Relaxed structures: Pd(111) on Sr-ended SrZrO3(101) (orthorhombic perovskite structure)

The metal film is strained to fit the substrate, and the learned potential PET-MAD placed it. DFT then relaxed the substrate's upper half and the film's two nearest planes, with the rest of the film rigid.

The substrate's slab alone (48 O, 16 Sr and 16 Zr atoms), relaxed in r2SCAN+rVV10:
80
Lattice="0 -8.1875 0 16.4056 0 0 0 0 26.8952" pbc="T T F"
O 4.224 -6.146 5.5
O 12.426 -6.146 5.5
O 2.16 -3.95 5.731
O 10.363 -3.95 5.731
O 8.1 -2.052 5.69
O 16.303 -2.052 5.69
O 2.164 -0.163 5.724
O 10.367 -0.163 5.724
Zr 4.196 -8.124 5.964
Zr 12.399 -8.124 5.964
Zr 4.192 -4.167 5.963
Zr 12.395 -4.167 5.963
Zr 0.12 -4.082 5.985
Zr 8.323 -4.082 5.985
Zr 0.126 -0.016 5.985
Zr 8.329 -0.016 5.985
O 4.343 -2.051 6.148
O 12.546 -2.051 6.148
O 0.217 -6.143 6.199
O 8.42 -6.143 6.199
O 6.255 -8.082 6.282
O 14.457 -8.082 6.282
O 6.255 -4.208 6.287
O 14.458 -4.208 6.287
Sr 2.253 -2.051 7.576
Sr 10.456 -2.051 7.576
Sr 6.393 -2.047 7.815
Sr 14.596 -2.047 7.815
O 3.889 -7.863 7.914
O 12.092 -7.863 7.914
O 3.889 -4.418 7.914
O 12.092 -4.418 7.914
O 0.383 -3.769 7.916
O 8.586 -3.769 7.916
O 0.383 -0.325 7.916
O 8.586 -0.325 7.916
Sr 6.082 -6.141 8.014
Sr 14.284 -6.141 8.014
Sr 2.035 -6.141 8.07
Sr 10.238 -6.141 8.07
O 7.948 -6.14 9.675
O 16.151 -6.14 9.675
O 3.722 -2.046 9.722
O 11.925 -2.046 9.722
O 6.225 -3.711 9.774
O 14.428 -3.711 9.774
O 6.225 -0.382 9.774
O 14.428 -0.382 9.774
Zr 4.165 -8.186 10.015
Zr 12.368 -8.186 10.015
Zr 0.083 -4.069 10.03
Zr 4.166 -4.094 10.015
Zr 8.286 -4.069 10.03
Zr 12.369 -4.094 10.015
Zr 0.083 -0.024 10.031
Zr 8.286 -0.024 10.031
O 2.116 -7.762 10.214
O 10.319 -7.762 10.214
O 4.606 -6.14 10.169
O 12.809 -6.14 10.169
O 2.116 -4.515 10.215
O 10.319 -4.515 10.215
O 0.362 -2.046 10.441
O 8.565 -2.046 10.441
Sr 2.435 -2.048 11.838
Sr 6.214 -2.046 11.777
Sr 10.638 -2.048 11.838
Sr 14.417 -2.046 11.777
Sr 6.317 -6.14 11.894
Sr 14.52 -6.14 11.894
O 8.085 -7.814 12.032
O 16.287 -7.814 12.032
Sr 1.787 -6.14 11.982
Sr 9.99 -6.14 11.982
O 8.084 -4.464 12.033
O 16.287 -4.464 12.033
O 4.311 -3.724 12.006
O 12.514 -3.724 12.006
O 4.311 -0.369 12.006
O 12.513 -0.369 12.006

The strained film alone (84 Pd atoms), relaxed in r2SCAN+rVV10:
84
Lattice="0 -8.1875 0 16.4056 0 0 0 0 26.8952" pbc="T T F"
Pd 9.499 -7.86 14.191
Pd 14.186 -7.47 14.191
Pd 2.468 -7.08 14.191
Pd 7.155 -6.69 14.191
Pd 11.843 -6.3 14.191
Pd 0.125 -5.91 14.191
Pd 4.812 -5.52 14.191
Pd 9.499 -5.131 14.191
Pd 14.186 -4.741 14.191
Pd 2.468 -4.351 14.191
Pd 7.155 -3.961 14.191
Pd 11.843 -3.571 14.191
Pd 0.125 -3.181 14.191
Pd 4.812 -2.791 14.191
Pd 9.499 -2.401 14.191
Pd 14.186 -2.012 14.191
Pd 2.468 -1.622 14.191
Pd 7.155 -1.232 14.191
Pd 11.843 -0.842 14.191
Pd 0.125 -0.452 14.191
Pd 4.812 -0.062 14.191
Pd 7.935 -8.125 16.484
Pd 12.622 -7.735 16.484
Pd 0.904 -7.345 16.484
Pd 5.591 -6.955 16.484
Pd 10.278 -6.565 16.484
Pd 14.966 -6.175 16.484
Pd 3.247 -5.785 16.484
Pd 7.935 -5.396 16.484
Pd 12.622 -5.006 16.484
Pd 0.904 -4.616 16.484
Pd 5.591 -4.226 16.484
Pd 10.278 -3.836 16.484
Pd 14.966 -3.446 16.484
Pd 3.247 -3.056 16.484
Pd 7.935 -2.666 16.484
Pd 12.622 -2.276 16.484
Pd 0.904 -1.887 16.484
Pd 5.591 -1.497 16.484
Pd 10.278 -1.107 16.484
Pd 14.966 -0.717 16.484
Pd 3.247 -0.327 16.484
Pd 11.068 -7.976 18.751
Pd 15.755 -7.586 18.751
Pd 4.037 -7.196 18.751
Pd 8.724 -6.806 18.751
Pd 13.411 -6.416 18.751
Pd 1.693 -6.027 18.751
Pd 6.38 -5.637 18.751
Pd 11.068 -5.247 18.751
Pd 15.755 -4.857 18.751
Pd 4.037 -4.467 18.751
Pd 8.724 -4.077 18.751
Pd 13.411 -3.687 18.751
Pd 1.693 -3.297 18.751
Pd 6.38 -2.907 18.751
Pd 11.068 -2.518 18.751
Pd 15.755 -2.128 18.751
Pd 4.037 -1.738 18.751
Pd 8.724 -1.348 18.751
Pd 13.411 -0.958 18.751
Pd 1.693 -0.568 18.751
Pd 6.38 -0.178 18.751
Pd 9.505 -8.106 20.997
Pd 14.193 -7.716 20.997
Pd 2.474 -7.326 20.997
Pd 7.162 -6.936 20.997
Pd 11.849 -6.546 20.997
Pd 0.131 -6.156 20.997
Pd 4.818 -5.766 20.997
Pd 9.505 -5.377 20.997
Pd 14.193 -4.987 20.997
Pd 2.474 -4.597 20.997
Pd 7.162 -4.207 20.997
Pd 11.849 -3.817 20.997
Pd 0.131 -3.427 20.997
Pd 4.818 -3.037 20.997
Pd 9.505 -2.648 20.997
Pd 14.193 -2.258 20.997
Pd 2.474 -1.868 20.997
Pd 7.162 -1.478 20.997
Pd 11.849 -1.088 20.997
Pd 0.131 -0.698 20.997
Pd 4.818 -0.308 20.997
